Relaxed structures: Ni3Be on amorphous ZrO2

The learned potential PET-MAD made the oxide and the electrode by melting and quenching. DFT then relaxed the atoms toward forces of 0.1 eV/Å.

A periodic stack of oxide and electrode (Be30Ni89O84Zr42), relaxed in r2SCAN:
245
Lattice="10.5 0 0 0 10.5 0 0 0 25.6504" pbc="T T T"
O 8.59 5.009 0.003
Zr 1.762 6.086 0.181
Zr 8.315 9.676 0.173
O 0.518 1.059 0.305
Zr 7.691 3.045 0.293
Zr 3.932 8.885 0.416
Zr 1.907 2.579 0.51
O 5.835 2.26 0.657
O 6.294 4.737 0.882
O 4.724 6.957 0.967
O 8.181 1.063 1.1
O 6.601 9.246 1.255
O 2.36 7.72 1.421
O 7.895 7.049 1.516
O 3.538 1.785 1.687
O 0.166 6.453 1.683
Zr 4.722 3.785 1.759
Zr 5.654 0.592 1.926
O 2.702 5.065 2.046
O 9.343 9.439 1.996
Zr 8.954 5.405 2.114
Zr 10.017 0.997 2.17
O 8.621 3.307 2.154
O 4.021 9.841 2.346
O 1.107 2.389 2.487
Zr 0.61 8.172 2.761
O 1.131 10.179 2.819
Zr 3.912 6.798 2.982
O 5.714 2.469 3.069
Zr 7.559 8.49 3.072
O 5.906 7.348 3.255
Zr 2.748 0.85 3.389
O 4.806 4.968 3.491
O 6.83 10.379 3.54
Zr 1.621 4.254 3.656
O 10.148 4.51 3.722
O 7.664 5.159 3.852
O 2.056 7.41 3.95
O 3.074 2.859 4.006
O 9.424 7.803 4.01
O 9.503 1.461 4.082
Zr 8.449 3.27 4.332
O 4.362 0.685 4.766
Zr 4.922 2.953 4.929
Zr 6.249 6.242 5.02
O 4.31 6.916 5.107
O 7.115 8.379 5.229
O 1.641 0.745 5.325
O 6.954 2.054 5.352
O 2.072 5.02 5.389
Zr 6.732 0.055 5.576
O 5.776 4.487 5.92
Zr 2.496 6.88 6.008
Zr 10.313 1.092 6.065
O 9.589 3.022 6.059
O 8.831 10.165 6.082
Zr 9.008 8.023 6.192
O 0.508 7.585 6.293
O 3.842 2.481 6.62
O 7.9 6.3 6.553
O 2.952 8.926 6.598
Zr 3.296 0.429 6.669
O 5.349 10.474 7.08
Be 10.038 3.424 7.443
Be 3.068 3.079 7.748
Ni 5.547 4.647 7.756
Be 0.584 7.335 7.819
Ni 9.328 5.546 7.914
Be 7.148 6.183 7.943
Be 2.899 8.613 8.102
Ni 5.847 8.993 8.244
Ni 1.322 4.578 8.311
Ni 1.136 1.941 8.436
Ni 4.863 6.865 8.53
Ni 2.486 6.62 8.769
Be 0.505 10.104 8.77
Ni 7.575 3.935 8.918
Ni 5.053 0.596 9.022
Ni 9.393 7.901 9.002
Ni 7.293 1.581 9.121
Ni 3.604 4.623 9.101
Ni 8.015 9.812 9.188
Ni 2.598 10.459 9.339
Ni 9.598 1.285 9.398
Ni 5.409 3.019 9.527
Ni 9.923 3.759 9.502
Be 0.132 6.062 9.486
Ni 7.068 7.554 9.618
Ni 3.231 2.153 9.809
Be 8.473 5.708 9.865
Ni 1.299 8.282 9.895
Ni 6.006 5.387 9.97
Ni 3.911 8.638 10.065
Be 1.5 3.527 10.258
Be 6.123 9.608 10.367
Be 1.072 0.998 10.46
Ni 9.991 9.642 10.571
Ni 3.964 6.319 10.736
Be 6.216 1.306 10.869
Ni 1.614 5.777 10.895
Ni 8.347 2.788 10.974
Ni 4.249 0.301 11.236
Be 6.516 3.669 11.249
Ni 9.762 7.156 11.233
Ni 8.24 0.518 11.349
Ni 3.296 4.068 11.309
Ni 7.967 8.705 11.483
Ni 0.053 2.519 11.592
Ni 9.768 4.843 11.602
Ni 5.636 7.788 11.569
Be 2.237 9.939 11.618
Ni 7.471 6.22 11.706
Ni 4.767 2.525 11.878
Ni 2.716 7.754 12.04
Ni 2.39 1.808 12.075
Be 0.698 8.517 12.098
Ni 5.299 5.074 12.309
Ni 0.222 0.256 12.429
Ni 6.155 10.032 12.571
Ni 1.399 4.161 12.742
Be 3.128 5.673 12.703
Ni 6.808 1.759 12.901
Ni 7.767 4.092 12.966
Ni 0.778 6.437 12.978
Ni 3.919 9.372 13.153
Be 8.966 6.184 13.275
Ni 9.068 1.899 13.397
Ni 7.219 7.929 13.514
Ni 9.588 8.311 13.519
Be 8.244 10.274 13.498
Ni 4.673 7.114 13.597
Be 5.747 3.445 13.696
Ni 4.472 1.235 13.796
Ni 3.432 3.53 13.804
Be 6.704 5.905 13.759
Ni 2.143 0.261 13.945
Ni 0.831 2.152 13.88
Ni 9.887 4.313 14
Ni 1.63 8.414 14.142
Be 5.643 8.981 14.522
Ni 10.291 10.3 14.649
Ni 2.592 5.879 14.702
Be 7.477 2.557 14.792
Ni 4.939 5.111 14.789
Ni 6.374 0.505 15.114
Ni 0.281 6.193 15.186
Ni 7.459 4.603 15.319
Ni 8.524 6.817 15.332
Be 3.705 7.976 15.287
Be 9.617 2.796 15.425
Ni 1.322 3.837 15.379
Ni 7.941 9.149 15.439
Ni 3.859 10.098 15.439
Ni 3.028 1.984 15.638
Be 10.304 8.332 15.623
Ni 8.598 0.978 15.729
Ni 6.162 6.993 15.673
Ni 5.545 2.826 15.776
Ni 0.685 1.39 16.145
Be 3.454 4.164 16.084
Ni 1.58 9.76 16.19
Ni 1.828 7.461 16.401
Be 4.905 0.937 16.63
Ni 9.761 4.595 16.582
Ni 3.921 6.346 16.668
Ni 5.677 9.116 16.75
Be 7.651 3.441 17.077
Ni 5.63 4.786 17.088
Ni 9.679 9.858 17.089
Ni 1.685 5.291 17.199
Ni 7.788 5.822 17.32
Ni 9.984 6.974 17.29
Be 7.419 10.418 17.321
Ni 3.46 8.815 17.454
Ni 2.919 0.633 17.603
Ni 9.592 2.233 17.578
Ni 1.61 2.843 17.611
Ni 7.842 8.139 17.577
Ni 4.058 2.772 17.707
Be 5.725 6.969 17.849
Ni 1.024 8.678 18.174
Ni 0.72 0.601 18.432
O 7.877 2.903 18.535
O 7.155 0.25 18.857
O 2.488 5.373 18.994
Zr 6.078 1.994 19.131
Zr 4.405 5.181 19.397
O 5.289 7.089 19.352
Zr 5.614 9.132 19.399
O 7.628 8.433 19.543
O 4.399 3.087 19.647
O 9.079 5.862 19.843
Zr 0.695 5.775 19.865
O 0.84 7.832 19.86
O 4.817 0.42 20.038
O 0.312 0.089 20.237
O 0.01 3.795 20.262
Zr 8.485 3.87 20.291
Zr 8.777 10.132 20.257
O 8.989 1.792 20.789
O 6.787 5.154 20.753
Zr 7.795 6.982 21.036
Zr 1.818 9.154 21.011
O 6.453 2.55 21.086
O 2.381 3.041 21.146
Zr 0.604 1.992 21.269
Zr 3.932 1.681 21.381
O 3.586 8.367 21.461
O 4.317 5.365 21.606
O 1.543 5.862 21.645
O 9.1 8.543 21.586
O 7.401 10.498 21.744
O 2.257 0.59 21.821
O 6.154 8.003 21.91
O 8.344 3.788 22.387
Zr 6.062 4.203 22.477
Zr 2.451 4.444 22.667
O 8.845 6.211 22.719
O 0.947 8.88 22.744
Zr 8.21 1.709 22.828
Zr 4.338 7.066 22.788
O 4.906 0.599 22.93
O 10.198 0.992 22.878
O 4.249 3.169 22.866
O 0.676 3.562 22.981
Zr 6.259 9.614 23.259
Zr 9.773 7.906 23.451
O 5.994 5.767 23.762
Zr 9.696 4.619 23.929
O 6.545 2.802 23.958
O 2.995 6.04 24.065
Zr 1.154 0.052 24.163
O 7.553 0.305 24.273
O 0.291 6.44 24.448
O 5.086 8.185 24.371
O 2.56 1.562 24.473
O 7.744 8.144 24.467
Zr 4.651 1.928 24.619
O 9.072 2.713 24.552
O 2.484 9.244 24.851
O 10.096 9.306 24.91
O 4.933 0.106 25.558
O 3.689 3.616 25.566
O 0.899 4.252 25.647
Zr 6.484 6.63 25.611

A periodic stack of oxide and electrode (Be30Ni89O84Zr42), relaxed in r2SCAN:
245
Lattice="10.5 0 0 0 10.5 0 0 0 25.7464" pbc="T T T"
O 4.876 2.301 0.041
Zr 7.367 5.513 0.315
Zr 9.247 8.857 0.326
Zr 3.92 7.212 0.366
O 2.932 0.279 0.617
Zr 10.189 3.767 0.642
O 5.218 8.826 0.566
O 8.866 2.03 0.773
O 1.457 2.489 0.828
O 5.517 6.096 1.049
O 2.206 8.061 0.996
O 1.119 5.013 1.124
O 7.727 7.517 1.128
O 0.299 10.26 1.132
Zr 6.797 2.064 1.153
O 6.674 4.032 1.689
O 10.198 7.638 1.665
O 5.639 0.565 1.822
O 3.566 3.795 1.861
O 8.83 5.119 1.912
O 8.264 9.927 1.944
Zr 6.363 9.187 2.316
Zr 2.181 9.736 2.256
Zr 1.342 6.54 2.382
O 3.557 6.637 2.526
Zr 9.67 0.94 2.62
Zr 4.894 4.977 2.691
O 10.177 3.008 2.759
Zr 1.923 2.895 3.012
Zr 8.7 7.02 3.025
O 7.758 1.831 3.171
O 1.2 0.743 3.293
O 4.125 9.354 3.311
Zr 8.127 3.881 3.493
O 3.583 1.858 3.602
O 6.618 7.616 3.596
O 1.798 8.297 3.678
O 2.003 4.813 3.754
O 6.036 3.775 3.922
O 10.497 6.444 3.886
O 6.519 10.132 4.339
O 8.117 5.602 4.512
Zr 3.612 7.498 4.486
O 8.952 8.401 4.54
Zr 4.507 0.524 4.612
O 9.609 0.778 4.72
O 4.487 5.601 4.684
O 1.334 2.753 5.102
Zr 7.711 1.121 5.366
O 8.114 3.255 5.559
Zr 7.14 8.277 5.605
O 5.717 1.857 5.743
Zr 0.02 7.523 5.673
O 2.975 0.137 5.818
Zr 0.971 0.817 5.799
Zr 5.436 4.006 5.8
Zr 1.9 4.61 5.786
O 2.189 6.83 5.833
O 5 8.136 5.875
O 10.492 5.376 6.247
O 0.57 9.355 6.214
O 3.592 3.724 6.447
Zr 8.537 4.952 6.747
O 8.546 7.146 6.728
O 7.537 9.972 6.669
O 6.451 5.388 6.848
Be 4.615 8.193 7.374
Ni 6.084 1.852 7.649
Ni 3.436 10.037 7.644
Ni 2.317 7.285 7.839
Ni 8.246 0.654 8.011
Ni 0.538 5.297 8.093
Ni 0.976 9.531 8.092
Ni 6.077 9.785 8.105
Ni 3.859 2.965 8.162
Ni 0.028 1.253 8.295
Be 6.181 5.778 8.309
Ni 1.422 3.036 8.525
Ni 8.026 7.27 8.638
Ni 10.454 7.485 8.749
Be 4.598 0.975 8.812
Ni 9.611 3.451 8.756
Ni 2.753 5.041 8.836
Be 7.699 2.565 8.991
Ni 2.428 1.009 9.248
Ni 5.585 7.681 9.22
Ni 9.367 9.512 9.289
Be 2.579 8.909 9.386
Be 5.626 2.986 9.587
Be 9.38 5.598 9.595
Be 3.703 6.864 9.57
Ni 7.425 4.557 9.73
Ni 6.596 0.917 9.797
Be 1.578 6.694 9.837
Ni 4.906 4.979 9.933
Ni 4.546 9.69 10.003
Be 0.539 0.188 10.098
Ni 9.017 1.28 10.19
Ni 7.22 9.143 10.202
Ni 3.039 3.146 10.33
Ni 0.775 4.514 10.288
Ni 6.946 6.677 10.748
Ni 0.741 8.694 10.723
Ni 9.152 7.521 10.793
Ni 4.613 1.495 10.913
Ni 0.806 2.122 11.032
Ni 9.203 3.523 11.03
Ni 2.739 5.412 11.216
Ni 2.492 10.379 11.319
Ni 2.992 8.009 11.362
Be 9.017 9.939 11.412
Ni 6.964 2.657 11.481
Be 6.35 4.745 11.709
Be 8.53 5.448 11.663
Be 5.621 8.438 11.681
Ni 4.717 6.422 11.759
Ni 0.652 6.57 11.843
Ni 6.914 0.226 12.064
Be 2.071 3.572 12.17
Ni 4.393 3.832 12.225
Ni 0.419 0.006 12.372
Ni 9.098 1.644 12.499
Ni 7.731 8.403 12.469
Ni 4.571 10.232 12.466
Ni 0.219 4.446 12.64
Ni 3.117 1.789 12.683
Be 9.993 8.405 12.657
Be 5.408 1.895 12.907
Be 2.676 6.446 13.079
Ni 6.596 6.464 13.091
Ni 8.566 3.87 13.333
Ni 9.11 6.455 13.383
Ni 1.534 8.399 13.353
Ni 0.826 2.134 13.491
Ni 4.212 8.093 13.452
Ni 8.769 10.129 13.728
Ni 6.282 3.797 13.787
Ni 2.707 10.272 13.958
Ni 7.205 1.494 14.134
Ni 2.306 4.402 14.142
Ni 4.521 5.58 14.061
Ni 6.178 9.5 14.119
Ni 0.738 6.251 14.258
Be 4.257 3.332 14.513
Be 0.487 10.463 14.505
Ni 4.74 0.941 14.733
Be 7.473 5.477 14.704
Ni 7.76 7.82 14.787
Ni 10.062 8.395 14.82
Ni 9.426 1.744 14.904
Ni 2.643 1.922 14.935
Ni 0 3.929 14.902
Be 5.621 7.342 14.954
Ni 2.776 7.159 15.194
Ni 4.182 9.142 15.642
Be 6.123 2.529 15.689
Ni 8.087 3.654 15.697
Be 7.698 10.009 15.665
Ni 9.367 5.929 15.807
Ni 5.647 4.64 15.973
Ni 1.671 9.296 15.993
Be 3.471 5.117 16.053
Ni 0.832 1.443 16.237
Be 1.201 5.372 16.222
Be 0.609 7.345 16.224
Ni 9.785 10.229 16.375
Ni 2.092 3.533 16.452
Ni 7.813 1.457 16.587
Ni 4.254 2.629 16.639
Ni 6.999 6.385 16.58
Ni 4.638 6.833 16.728
Ni 6.375 8.66 16.712
Ni 5.689 0.437 16.816
Ni 3.187 0.505 16.92
Ni 8.695 7.997 16.906
Ni 10.364 3.676 17.197
Ni 2.278 6.92 17.447
Be 8.413 4.842 17.522
Be 4.337 9.156 17.754
Ni 0.09 8.516 17.905
Ni 9.702 1.585 17.997
Ni 10.427 6.033 17.967
Ni 8.059 10.07 18.007
Be 1.274 10.426 17.983
Ni 1.664 2.112 18.258
O 7.973 4.76 18.963
O 4.51 8.875 19.218
O 4.185 5.183 19.341
O 2.338 6.896 19.34
O 0.921 9.579 19.268
Zr 2.233 4.605 19.384
Zr 4.134 1.127 19.584
O 2.868 2.681 19.592
O 6.218 6.863 19.749
O 8.755 2.178 19.77
Zr 6.124 4.765 19.826
O 0.283 5.501 19.858
O 8.308 10.128 19.923
O 5.642 2.678 19.958
Zr 6.626 8.868 20.092
Zr 4.163 7.114 20.236
Zr 10.197 0.566 20.36
Zr 9.366 4.073 20.368
Zr 0.765 7.745 20.446
O 5.809 0.201 20.559
Zr 7.166 1.572 20.933
O 3.147 0.255 21.108
O 0.408 2.379 21.101
O 7.423 4.22 21.352
O 2.363 4.566 21.544
O 0.334 9.549 21.628
O 5.048 8.379 21.653
O 5.046 5.588 21.81
O 2.533 7.55 21.762
O 9.904 7.222 21.919
O 7.534 8.49 21.939
O 8.768 0.7 22.26
O 9.858 4.426 22.343
Zr 3.291 9.432 22.541
Zr 1.138 3.319 22.69
O 6.804 2.22 22.828
Zr 9.271 9.117 22.898
Zr 3.399 5.691 23.132
Zr 6.31 4.225 23.171
Zr 6.162 8.112 23.45
Zr 10.208 6.059 23.598
O 4.406 3.975 23.704
O 4.966 9.934 23.713
O 1.434 5.154 23.803
O 2.035 10.067 23.93
O 4.112 7.486 23.999
O 2.311 2.311 24.076
O 6.708 6.121 24.107
Zr 8.362 1.677 24.178
O 10.292 2.615 24.409
O 10.187 7.935 24.425
O 7.745 8.808 24.455
O 9.703 0.013 24.579
O 7.315 3.604 24.911
Zr 1.12 0.826 25.146
O 9.297 5.282 25.175
O 6.919 0.8 25.264
O 3.344 5.464 25.312
Zr 4.809 0.249 25.556
Zr 3.264 3.447 25.572
